Relaxed structures from a DFT study of the etch step (*O)3Ti(OH) + HF(g) + H2O(g) → (*O)3TiF + H2O(g) + H2O(g) (HF replacing OH, with H2O as the proton's relay; Ti in place of the reacting Si atom) on α-cristobalite SiO2(101) with 4.9 single silanols per nm²

They can include metastable forms, forms that only their symmetry keeps from distorting, and reference structures, such as a clean host or a free molecule. Many lattices were held, and may come from another functional. Learned potentials proposed many of the starting structures, and made any amorphous part.

A slab (1 F, 19 H, 65 O, 31 Si and 1 Ti atoms), relaxed in r2SCAN+rVV10 with the first 40 atoms held:
117
Lattice="12.8567 0 0 -2.0524 12.6918 0 0 0 25" pbc="T T F"
H 7.08 2.814 6
H 3.353 5.987 6
H -0.375 9.16 6
H 8.755 12.333 6
H 1.73 0.184 6.474
H 10.859 3.357 6.474
H 7.132 6.53 6.474
H 3.405 9.703 6.474
O 5.86 1.102 7.332
O 2.133 4.275 7.332
O 11.262 7.448 7.332
O 7.535 10.621 7.332
Si 6.589 2.542 7.355
Si 2.862 5.715 7.355
Si -0.866 8.888 7.355
Si 8.264 12.061 7.355
Si 2.254 0.295 7.843
O 9.267 0.518 7.774
Si 11.383 3.467 7.843
O 5.539 3.691 7.774
Si 7.656 6.64 7.843
O 1.812 6.864 7.774
Si 3.929 9.813 7.843
O 10.941 10.037 7.774
O 0 2.816 7.898
O 9.129 5.989 7.898
O 5.402 9.162 7.898
O 1.675 12.335 7.898
Si 5.232 0.017 8.345
O 2.383 1.84 8.29
Si 1.505 3.19 8.345
O 11.512 5.013 8.29
Si 10.634 6.363 8.345
O 7.785 8.186 8.29
Si 6.907 9.536 8.345
O 4.058 11.358 8.29
O 7.806 2.577 8.414
O 4.078 5.75 8.414
O 0.351 8.923 8.414
O 9.481 12.096 8.414
Si 1.643 8.063 8.847
Si 10.78 11.238 8.848
Si 9.109 1.723 8.85
O 10.41 2.678 8.865
Si 5.377 4.893 8.861
O 6.681 5.848 8.864
O 2.955 9.012 8.87
O -0.773 12.192 8.866
O 5.268 0.626 9.842
O 1.556 3.855 9.812
O 10.685 7.019 9.814
O 6.899 10.111 9.863
O 1.362 7.478 10.322
O 10.553 10.669 10.341
O 8.951 1.16 10.359
O 5.201 4.329 10.368
Si 4.518 0.37 11.247
O 0.181 2.13 11.2
O 9.174 5.377 11.182
Si 10.013 6.76 11.247
O 1.741 11.619 11.209
Si 0.906 3.577 11.255
Si 6.303 9.808 11.334
O 5.582 8.365 11.368
O 3.459 1.565 11.504
O -0.159 4.738 11.601
O 9.018 7.98 11.597
Si 1.913 7.627 11.834
O 5.241 10.969 11.75
Si 9.509 1.429 11.859
Si 5.671 4.456 11.917
O 3.375 6.956 11.896
Si -1.748 10.851 11.85
O -0.304 10.159 11.997
O 10.963 0.776 12.087
O 7.175 3.891 12.116
O 9.624 3.002 12.198
O -1.577 12.409 12.242
Si 12.518 1.107 12.348
Si 8.71 4.329 12.333
O 2.072 9.18 12.258
Si 1.226 10.561 12.339
O 2.063 3.616 12.389
O 5.71 5.986 12.431
O 11.159 6.733 12.385
Si 4.849 7.357 12.421
O 7.481 9.903 12.448
O 5.6 0.444 12.465
Si 3.328 2.654 12.705
Si -0.382 5.863 12.748
O 4.664 3.556 12.812
O 0.898 6.847 12.828
Si 8.838 9.078 12.767
O 10.066 10.116 12.844
O 8.477 0.7 12.875
Ti 5.038 12.27 12.958
O -0.118 1.794 13.809
O 8.93 5.034 13.79
O 1.422 11.259 13.781
O 4.674 8.022 13.875
H 0.792 1.754 14.144
O 2.952 1.882 14.091
H 9.832 4.979 14.141
H 3.29 0.982 14.202
O -0.748 5.143 14.162
H 8.736 7.374 14.224
O 8.667 8.339 14.212
H -0.374 4.268 14.323
H 5.397 8.412 14.447
H 1.895 10.684 14.449
F 4.974 11.588 14.619
H 3.292 9.007 14.769
H 7.246 8.987 15.212
O 2.795 9.628 15.334
H 6.218 10.148 15.291
O 6.335 9.207 15.478
H 3.48 10.097 15.822

A slab (1 F, 19 H, 65 O, 31 Si and 1 Ti atoms), relaxed in r2SCAN+rVV10 with the first 40 atoms held:
117
Lattice="12.8567 0 0 -2.0524 12.6918 0 0 0 25" pbc="T T F"
H 7.08 2.814 6
H 3.353 5.987 6
H -0.375 9.16 6
H 8.755 12.333 6
H 1.73 0.184 6.474
H 10.859 3.357 6.474
H 7.132 6.53 6.474
H 3.405 9.703 6.474
O 5.86 1.102 7.332
O 2.133 4.275 7.332
O 11.262 7.448 7.332
O 7.535 10.621 7.332
Si 6.589 2.542 7.355
Si 2.862 5.715 7.355
Si -0.866 8.888 7.355
Si 8.264 12.061 7.355
Si 2.254 0.295 7.843
O 9.267 0.518 7.774
Si 11.383 3.467 7.843
O 5.539 3.691 7.774
Si 7.656 6.64 7.843
O 1.812 6.864 7.774
Si 3.929 9.813 7.843
O 10.941 10.037 7.774
O 0 2.816 7.898
O 9.129 5.989 7.898
O 5.402 9.162 7.898
O 1.675 12.335 7.898
Si 5.232 0.017 8.345
O 2.383 1.84 8.29
Si 1.505 3.19 8.345
O 11.512 5.013 8.29
Si 10.634 6.363 8.345
O 7.785 8.186 8.29
Si 6.907 9.536 8.345
O 4.058 11.358 8.29
O 7.806 2.577 8.414
O 4.078 5.75 8.414
O 0.351 8.923 8.414
O 9.481 12.096 8.414
Si 9.106 1.718 8.856
O 10.408 2.675 8.864
Si 5.379 4.891 8.851
O 6.68 5.849 8.867
Si 1.652 8.069 8.859
O 2.958 9.019 8.866
Si 10.775 11.238 8.851
O -0.774 12.188 8.867
O 5.251 0.629 9.834
O 1.548 3.843 9.821
O 10.673 7.011 9.819
O 6.906 10.176 9.827
O 5.193 4.301 10.347
O 10.52 10.668 10.341
O 8.92 1.149 10.358
O 1.465 7.541 10.379
Si 4.483 0.369 11.223
O 0.157 2.139 11.23
O 9.174 5.359 11.201
O 5.503 8.454 11.232
O 1.649 11.643 11.179
Si 0.898 3.578 11.27
Si 9.986 6.76 11.25
Si 6.241 9.906 11.27
O 3.454 1.598 11.473
O -0.141 4.769 11.607
O 8.977 7.972 11.581
O 5.208 11.078 11.678
Si 9.455 1.381 11.872
Si 5.668 4.466 11.886
Si 1.912 7.736 11.927
Si 11.03 10.837 11.867
O -0.377 10.153 12.02
O 10.927 0.754 12.065
O 7.158 3.894 12.132
O 9.583 2.96 12.209
O 3.39 7.133 12.173
Si 8.704 4.305 12.345
O 5.727 6.026 12.304
O -1.635 12.394 12.265
O 5.548 0.398 12.44
Si 12.468 1.1 12.355
O 2.054 3.61 12.408
O 11.136 6.748 12.387
Si 4.954 7.438 12.373
O 2.007 9.29 12.379
O 7.408 9.931 12.392
Si 1.122 10.647 12.358
Si 3.337 2.659 12.697
Si -0.393 5.895 12.747
Si 8.726 9.072 12.745
O 4.652 3.604 12.811
O 0.865 6.906 12.843
O 9.987 10.079 12.848
O 8.453 0.637 12.897
Ti 4.964 12.244 13.055
O 1.179 11.488 13.743
O -0.192 1.789 13.821
O 8.926 4.992 13.809
O 5.232 8.135 13.834
H 3.161 0.878 14.032
O 3.072 1.846 14.084
H 6.151 8.088 14.145
O 8.362 8.316 14.144
H 4.885 9.884 14.124
H 0.694 1.716 14.203
H 9.831 4.944 14.153
O -0.75 5.17 14.162
H -0.379 4.293 14.317
H 8.757 7.45 14.3
O 4.74 10.83 14.343
H 1.754 11.26 14.507
H 6.103 1.495 14.729
O 6.51 0.642 14.926
H 3.774 10.977 15.131
H 5.853 0.137 15.451
F 2.912 11.311 15.711

A slab (1 F, 19 H, 65 O, 31 Si and 1 Ti atoms), relaxed in r2SCAN+rVV10 with the first 40 atoms held:
117
Lattice="12.8567 0 0 -2.0524 12.6918 0 0 0 25" pbc="T T F"
H 7.08 2.814 6
H 3.353 5.987 6
H -0.375 9.16 6
H 8.755 12.333 6
H 1.73 0.184 6.474
H 10.859 3.357 6.474
H 7.132 6.53 6.474
H 3.405 9.703 6.474
O 5.86 1.102 7.332
O 2.133 4.275 7.332
O 11.262 7.448 7.332
O 7.535 10.621 7.332
Si 6.589 2.542 7.355
Si 2.862 5.715 7.355
Si -0.866 8.888 7.355
Si 8.264 12.061 7.355
Si 2.254 0.295 7.843
O 9.267 0.518 7.774
Si 11.383 3.467 7.843
O 5.539 3.691 7.774
Si 7.656 6.64 7.843
O 1.812 6.864 7.774
Si 3.929 9.813 7.843
O 10.941 10.037 7.774
O 0 2.816 7.898
O 9.129 5.989 7.898
O 5.402 9.162 7.898
O 1.675 12.335 7.898
Si 5.232 0.017 8.345
O 2.383 1.84 8.29
Si 1.505 3.19 8.345
O 11.512 5.013 8.29
Si 10.634 6.363 8.345
O 7.785 8.186 8.29
Si 6.907 9.536 8.345
O 4.058 11.358 8.29
O 7.806 2.577 8.414
O 4.078 5.75 8.414
O 0.351 8.923 8.414
O 9.481 12.096 8.414
Si 9.106 1.718 8.857
O 10.408 2.675 8.865
Si 5.379 4.891 8.852
O 6.68 5.849 8.866
Si 1.652 8.069 8.857
O 2.958 9.019 8.866
Si 10.775 11.237 8.851
O -0.774 12.188 8.866
O 5.239 0.62 9.842
O 1.544 3.858 9.812
O 10.672 7.012 9.819
O 6.915 10.174 9.827
O 5.193 4.301 10.347
O 10.523 10.662 10.339
O 8.929 1.151 10.361
O 1.462 7.537 10.375
Si 4.466 0.373 11.234
O 0.17 2.147 11.221
O 9.17 5.365 11.203
Si 9.982 6.765 11.25
O 5.491 8.465 11.228
O 1.621 11.653 11.193
Si 0.891 3.597 11.258
Si 6.242 9.909 11.264
O 3.458 1.616 11.492
O -0.16 4.778 11.592
O 8.974 7.98 11.578
O 5.216 11.094 11.654
Si 9.469 1.388 11.874
Si 5.664 4.471 11.888
Si 1.91 7.734 11.922
Si 11.03 10.838 11.866
O -0.384 10.143 12.034
O 10.944 0.773 12.074
O 7.154 3.899 12.13
O 9.581 2.966 12.213
O 3.386 7.128 12.166
O -1.627 12.397 12.249
Si 8.697 4.309 12.346
O 5.734 6.036 12.293
Si 12.49 1.109 12.352
O 2.049 3.652 12.39
O 11.129 6.755 12.391
Si 4.948 7.439 12.365
O 2.01 9.29 12.367
O 7.399 9.93 12.397
Si 1.115 10.643 12.37
O 5.529 0.376 12.456
Si 3.319 2.693 12.701
Si -0.4 5.899 12.74
Si 8.723 9.076 12.744
O 4.635 3.631 12.813
O 0.861 6.907 12.838
O 9.976 10.093 12.846
O 8.481 0.63 12.903
Ti 4.969 12.255 13.029
O -0.147 1.791 13.817
O 8.925 4.995 13.811
O 5.217 8.137 13.828
O 1.169 11.458 13.767
H 3.199 0.968 14.119
H 0.766 1.763 14.146
O 2.956 1.906 14.082
H 9.836 4.958 14.139
H 6.136 8.097 14.14
O 8.367 8.319 14.144
H 4.848 9.874 14.089
O -0.753 5.167 14.153
H -0.372 4.294 14.305
H 8.751 7.445 14.288
O 4.744 10.825 14.311
H 1.785 11.278 14.508
O 6.617 0.688 14.893
H 3.822 11.032 15.104
H 7.382 0.913 15.433
H 5.979 0.202 15.462
F 2.979 11.432 15.701

A slab (1 F, 19 H, 65 O, 31 Si and 1 Ti atoms), relaxed in r2SCAN+rVV10 with the first 40 atoms held:
117
Lattice="12.8567 0 0 -2.0524 12.6918 0 0 0 25" pbc="T T F"
H 7.08 2.814 6
H 3.353 5.987 6
H -0.375 9.16 6
H 8.755 12.333 6
H 1.73 0.184 6.474
H 10.859 3.357 6.474
H 7.132 6.53 6.474
H 3.405 9.703 6.474
O 5.86 1.102 7.332
O 2.133 4.275 7.332
O 11.262 7.448 7.332
O 7.535 10.621 7.332
Si 6.589 2.542 7.355
Si 2.862 5.715 7.355
Si -0.866 8.888 7.355
Si 8.264 12.061 7.355
Si 2.254 0.295 7.843
O 9.267 0.518 7.774
Si 11.383 3.467 7.843
O 5.539 3.691 7.774
Si 7.656 6.64 7.843
O 1.812 6.864 7.774
Si 3.929 9.813 7.843
O 10.941 10.037 7.774
O 0 2.816 7.898
O 9.129 5.989 7.898
O 5.402 9.162 7.898
O 1.675 12.335 7.898
Si 5.232 0.017 8.345
O 2.383 1.84 8.29
Si 1.505 3.19 8.345
O 11.512 5.013 8.29
Si 10.634 6.363 8.345
O 7.785 8.186 8.29
Si 6.907 9.536 8.345
O 4.058 11.358 8.29
O 7.806 2.577 8.414
O 4.078 5.75 8.414
O 0.351 8.923 8.414
O 9.481 12.096 8.414
Si 1.65 8.065 8.849
Si 9.106 1.717 8.855
O 10.407 2.676 8.864
Si 5.38 4.893 8.852
O 6.68 5.85 8.865
O 2.954 9.02 8.868
Si 10.779 11.238 8.853
O -0.774 12.192 8.865
O 5.233 0.628 9.841
O 1.542 3.858 9.812
O 10.666 7.012 9.82
O 6.897 10.182 9.827
O 1.446 7.477 10.341
O 10.569 10.662 10.348
O 8.927 1.135 10.35
O 5.204 4.313 10.351
Si 4.471 0.41 11.243
O 0.155 2.158 11.221
O 9.174 5.371 11.22
O 5.491 8.47 11.228
O 1.631 11.685 11.222
Si 0.878 3.605 11.255
Si 9.982 6.774 11.255
Si 6.234 9.919 11.274
O 3.46 1.65 11.499
O -0.174 4.786 11.582
O 8.978 7.99 11.585
O 5.203 11.088 11.7
Si 9.459 1.37 11.865
Si 5.679 4.492 11.89
Si 1.922 7.686 11.873
Si 11.054 10.854 11.882
O 10.938 0.76 12.068
O 7.16 3.899 12.142
O 3.394 7.068 12.107
O -0.356 10.178 12.11
O 9.581 2.953 12.189
O 2.052 9.255 12.242
Si 8.709 4.3 12.349
O 5.767 6.055 12.298
O -1.618 12.416 12.254
Si 12.478 1.118 12.351
O 2.032 3.67 12.392
O 11.134 6.771 12.393
Si 4.94 7.437 12.353
O 7.402 9.94 12.395
Si 1.176 10.61 12.36
O 5.536 0.442 12.465
Si 3.318 2.735 12.702
Si -0.399 5.905 12.735
Si 8.73 9.094 12.747
O 4.635 3.67 12.814
O 0.872 6.903 12.825
O 9.986 10.108 12.843
O 8.463 0.625 12.889
Ti 4.926 12.257 13.069
O -0.167 1.804 13.815
O 8.946 4.95 13.827
O 5.12 8.151 13.819
O 1.388 11.273 13.831
O 2.951 1.982 14.1
H 9.865 4.942 14.135
O -0.751 5.175 14.149
H 4.558 9.926 14.058
H 0.739 1.759 14.158
H 6.022 8.156 14.174
O 8.38 8.357 14.157
H 2.243 11.07 14.241
H 3.39 1.143 14.285
H -0.361 4.307 14.308
H 8.791 7.504 14.337
O 4.405 10.863 14.295
O 6.852 0.657 14.953
H 7.558 1.305 15.043
H 4.442 11.058 15.716
H 6.782 0.136 15.791
F 4.472 11.451 16.635

A slab (1 F, 19 H, 65 O, 31 Si and 1 Ti atoms), relaxed in r2SCAN+rVV10 with the first 40 atoms held:
117
Lattice="12.8567 0 0 -2.0524 12.6918 0 0 0 25" pbc="T T F"
H 7.08 2.814 6
H 3.353 5.987 6
H -0.375 9.16 6
H 8.755 12.333 6
H 1.73 0.184 6.474
H 10.859 3.357 6.474
H 7.132 6.53 6.474
H 3.405 9.703 6.474
O 5.86 1.102 7.332
O 2.133 4.275 7.332
O 11.262 7.448 7.332
O 7.535 10.621 7.332
Si 6.589 2.542 7.355
Si 2.862 5.715 7.355
Si -0.866 8.888 7.355
Si 8.264 12.061 7.355
Si 2.254 0.295 7.843
O 9.267 0.518 7.774
Si 11.383 3.467 7.843
O 5.539 3.691 7.774
Si 7.656 6.64 7.843
O 1.812 6.864 7.774
Si 3.929 9.813 7.843
O 10.941 10.037 7.774
O 0 2.816 7.898
O 9.129 5.989 7.898
O 5.402 9.162 7.898
O 1.675 12.335 7.898
Si 5.232 0.017 8.345
O 2.383 1.84 8.29
Si 1.505 3.19 8.345
O 11.512 5.013 8.29
Si 10.634 6.363 8.345
O 7.785 8.186 8.29
Si 6.907 9.536 8.345
O 4.058 11.358 8.29
O 7.806 2.577 8.414
O 4.078 5.75 8.414
O 0.351 8.923 8.414
O 9.481 12.096 8.414
Si 9.112 1.725 8.844
Si 1.643 8.064 8.848
Si 10.774 11.238 8.845
O 10.41 2.682 8.863
Si 5.377 4.893 8.861
O 6.682 5.846 8.865
O 2.957 9.009 8.871
O -0.771 12.183 8.868
O 1.553 3.84 9.817
O 10.7 7.008 9.817
O 5.297 0.59 9.864
O 6.904 10.122 9.862
O 8.958 1.15 10.338
O 1.357 7.494 10.33
O 10.495 10.669 10.329
O 5.191 4.338 10.371
O 0.187 2.073 11.189
O 9.225 5.305 11.163
Si 10.038 6.702 11.246
O 1.794 11.548 11.189
Si 4.585 0.298 11.286
Si 0.911 3.521 11.256
O 5.621 8.32 11.298
Si 6.33 9.777 11.332
O 3.51 1.485 11.544
O -0.157 4.674 11.619
O 9.019 7.896 11.605
Si 1.903 7.614 11.844
Si 11.072 10.816 11.829
O 5.276 10.898 11.839
Si 9.475 1.378 11.853
Si 5.666 4.44 11.921
O 3.383 6.979 11.884
O -0.334 10.122 11.882
O 10.939 0.738 12.084
O 7.174 3.89 12.098
O 9.599 2.944 12.24
Si 12.493 1.068 12.345
Si 8.716 4.291 12.328
O 2.027 9.16 12.322
Si 1.164 10.536 12.294
O -1.609 12.361 12.265
O 2.083 3.554 12.372
O 11.184 6.688 12.383
Si 4.872 7.354 12.372
O 7.51 9.827 12.445
O 5.693 5.967 12.459
O 5.609 0.313 12.553
Si 3.348 2.6 12.713
O 8.406 0.634 12.793
O 4.671 3.526 12.813
Si -0.368 5.807 12.757
O 0.916 6.789 12.826
Si 8.855 8.997 12.771
O 10.084 10.035 12.84
Ti 5.052 12.139 13.126
O 1.158 11.267 13.749
O -0.14 1.782 13.794
O 8.926 5.035 13.771
O 4.716 8.111 13.796
H 3.868 9.63 13.898
H 0.768 1.747 14.135
O 2.963 1.852 14.111
H 3.19 0.913 14.165
H 9.814 4.952 14.15
O -0.726 5.099 14.178
H 8.748 7.288 14.214
O 8.689 8.256 14.217
O 3.732 10.568 14.192
H 1.995 11.084 14.212
H -0.402 4.2 14.314
H 5.457 8.45 14.378
F 5.622 11.96 14.873
H 4.137 10.611 15.07
H 7.299 8.937 15.209
H 6.434 10.218 15.325
O 6.404 9.255 15.433

A slab (1 F, 15 H, 63 O, 31 Si and 1 Ti atoms), relaxed in r2SCAN+rVV10 with the first 40 atoms held:
111
Lattice="12.8567 0 0 -2.0524 12.6918 0 0 0 25" pbc="T T F"
H 7.08 2.814 6
H 3.353 5.987 6
H -0.375 9.16 6
H 8.755 12.333 6
H 1.73 0.184 6.474
H 10.859 3.357 6.474
H 7.132 6.53 6.474
H 3.405 9.703 6.474
O 5.86 1.102 7.332
O 2.133 4.275 7.332
O 11.262 7.448 7.332
O 7.535 10.621 7.332
Si 6.589 2.542 7.355
Si 2.862 5.715 7.355
Si -0.866 8.888 7.355
Si 8.264 12.061 7.355
Si 2.254 0.295 7.843
O 9.267 0.518 7.774
Si 11.383 3.467 7.843
O 5.539 3.691 7.774
Si 7.656 6.64 7.843
O 1.812 6.864 7.774
Si 3.929 9.813 7.843
O 10.941 10.037 7.774
O 0 2.816 7.898
O 9.129 5.989 7.898
O 5.402 9.162 7.898
O 1.675 12.335 7.898
Si 5.232 0.017 8.345
O 2.383 1.84 8.29
Si 1.505 3.19 8.345
O 11.512 5.013 8.29
Si 10.634 6.363 8.345
O 7.785 8.186 8.29
Si 6.907 9.536 8.345
O 4.058 11.358 8.29
O 7.806 2.577 8.414
O 4.078 5.75 8.414
O 0.351 8.923 8.414
O 9.481 12.096 8.414
Si 10.778 11.239 8.846
Si 9.108 1.719 8.853
O 10.409 2.676 8.864
Si 5.377 4.892 8.855
O 6.68 5.847 8.865
Si 1.648 8.065 8.851
O 2.954 9.019 8.868
O -0.771 12.189 8.866
O 5.251 0.618 9.847
O 1.556 3.864 9.808
O 10.645 7.015 9.822
O 6.928 10.145 9.84
O 5.18 4.308 10.349
O 1.427 7.501 10.348
O 10.548 10.663 10.334
O 8.945 1.14 10.355
O 0.174 2.152 11.198
Si 0.895 3.6 11.249
Si 4.513 0.399 11.263
O 9.165 5.398 11.253
Si 9.989 6.791 11.279
O 5.536 8.403 11.265
Si 6.287 9.837 11.283
O 1.708 11.655 11.257
O 3.465 1.604 11.515
O -0.161 4.77 11.584
O 9.004 8.017 11.639
O 5.204 10.996 11.648
Si 11.075 10.861 11.849
Si 9.503 1.408 11.858
Si 5.681 4.449 11.885
Si 1.931 7.66 11.877
O 3.405 7.033 12.04
O -0.342 10.144 12.016
O 10.965 0.767 12.072
O 7.166 3.845 12.065
O 9.619 2.985 12.169
O -1.568 12.421 12.214
Si 12.515 1.114 12.336
O 5.757 5.995 12.343
O 2.048 9.221 12.315
Si 1.174 10.581 12.344
O 2.051 3.649 12.384
Si 8.69 4.299 12.351
O 11.168 6.767 12.385
Si 4.943 7.383 12.386
O 7.423 9.917 12.428
O 5.593 0.452 12.477
Si 3.323 2.703 12.706
Si -0.387 5.883 12.745
O 4.655 3.608 12.814
O 0.897 6.869 12.836
Si 8.789 9.123 12.812
O 10.021 10.167 12.85
O 8.485 0.668 12.883
Ti 5.034 12.239 12.921
O -0.12 1.794 13.8
O 8.809 4.904 13.848
O 1.334 11.335 13.786
O 5.17 7.986 13.876
H 0.793 1.772 14.129
O 2.943 1.946 14.101
H 4.913 8.889 14.088
H 9.696 5.069 14.194
O -0.721 5.154 14.158
H 3.35 1.084 14.253
H -0.411 4.249 14.279
O 8.693 8.475 14.285
H 7.973 7.861 14.462
F 4.854 11.361 14.458
H 1.225 10.804 14.58

A slab (1 F, 15 H, 63 O, 31 Si and 1 Ti atoms), relaxed in r2SCAN+rVV10 with the first 40 atoms held:
111
Lattice="12.8567 0 0 -2.0524 12.6918 0 0 0 25" pbc="T T F"
H 7.08 2.814 6
H 3.353 5.987 6
H -0.375 9.16 6
H 8.755 12.333 6
H 1.73 0.184 6.474
H 10.859 3.357 6.474
H 7.132 6.53 6.474
H 3.405 9.703 6.474
O 5.86 1.102 7.332
O 2.133 4.275 7.332
O 11.262 7.448 7.332
O 7.535 10.621 7.332
Si 6.589 2.542 7.355
Si 2.862 5.715 7.355
Si -0.866 8.888 7.355
Si 8.264 12.061 7.355
Si 2.254 0.294 7.843
O 9.266 0.518 7.774
Si 11.383 3.467 7.843
O 5.539 3.691 7.774
Si 7.656 6.64 7.843
O 1.812 6.864 7.774
Si 3.929 9.813 7.843
O 10.942 10.037 7.774
O 0 2.816 7.898
O 9.129 5.989 7.898
O 5.402 9.162 7.898
O 1.675 12.335 7.898
Si 5.232 0.017 8.345
O 2.383 1.84 8.29
Si 1.505 3.19 8.345
O 11.512 5.013 8.29
Si 10.634 6.363 8.345
O 7.785 8.186 8.29
Si 6.907 9.536 8.345
O 4.058 11.358 8.29
O 7.806 2.577 8.414
O 4.078 5.75 8.414
O 0.351 8.923 8.414
O 9.48 12.096 8.414
Si 9.109 1.72 8.853
O 10.409 2.677 8.864
Si 5.379 4.892 8.854
O 6.68 5.849 8.865
Si 1.65 8.066 8.852
O 2.954 9.021 8.869
Si 10.777 11.238 8.851
O -0.773 12.189 8.867
O 5.245 0.624 9.844
O 1.545 3.858 9.812
O 10.676 7.023 9.814
O 6.898 10.159 9.838
O 5.198 4.297 10.346
O 1.441 7.495 10.349
O 10.542 10.663 10.341
O 8.946 1.153 10.359
O 0.163 2.157 11.226
O 9.149 5.405 11.195
Si 9.983 6.791 11.246
Si 4.49 0.424 11.253
Si 0.885 3.606 11.256
O 5.536 8.416 11.269
Si 6.256 9.865 11.289
O 1.663 11.691 11.252
O 3.452 1.643 11.489
O -0.17 4.784 11.583
O 8.994 8.018 11.575
O 5.189 11.02 11.693
Si 9.489 1.433 11.864
Si 5.683 4.467 11.884
Si 1.926 7.679 11.883
Si 11.053 10.851 11.864
O -0.355 10.159 12.038
O 10.944 0.785 12.103
O 7.171 3.878 12.111
O 3.395 7.054 12.088
O 9.624 3.013 12.167
O -1.61 12.412 12.237
Si 8.704 4.331 12.33
O 5.761 6.018 12.308
O 2.035 9.245 12.29
Si 1.165 10.603 12.345
Si 12.497 1.117 12.362
O 2.041 3.672 12.392
O 11.133 6.767 12.385
Si 4.939 7.405 12.398
O 7.423 9.95 12.409
O 5.561 0.491 12.471
Si 3.318 2.725 12.697
Si -0.403 5.902 12.735
O 4.649 3.633 12.811
O 0.871 6.895 12.831
Si 8.752 9.097 12.761
O 8.451 0.726 12.885
O 10.004 10.119 12.853
Ti 5.002 12.293 12.947
O -0.122 1.788 13.827
O 8.923 5.005 13.799
O 1.347 11.337 13.793
O 5.053 8.067 13.869
H 0.795 1.761 14.145
O 2.944 1.957 14.087
H 9.827 4.957 14.144
O -0.763 5.178 14.149
H 3.368 1.104 14.248
H 5.933 8.233 14.23
O 8.444 8.345 14.166
H -0.355 4.324 14.334
H 8.734 7.429 14.262
H 1.538 10.78 14.552
F 4.814 11.611 14.564
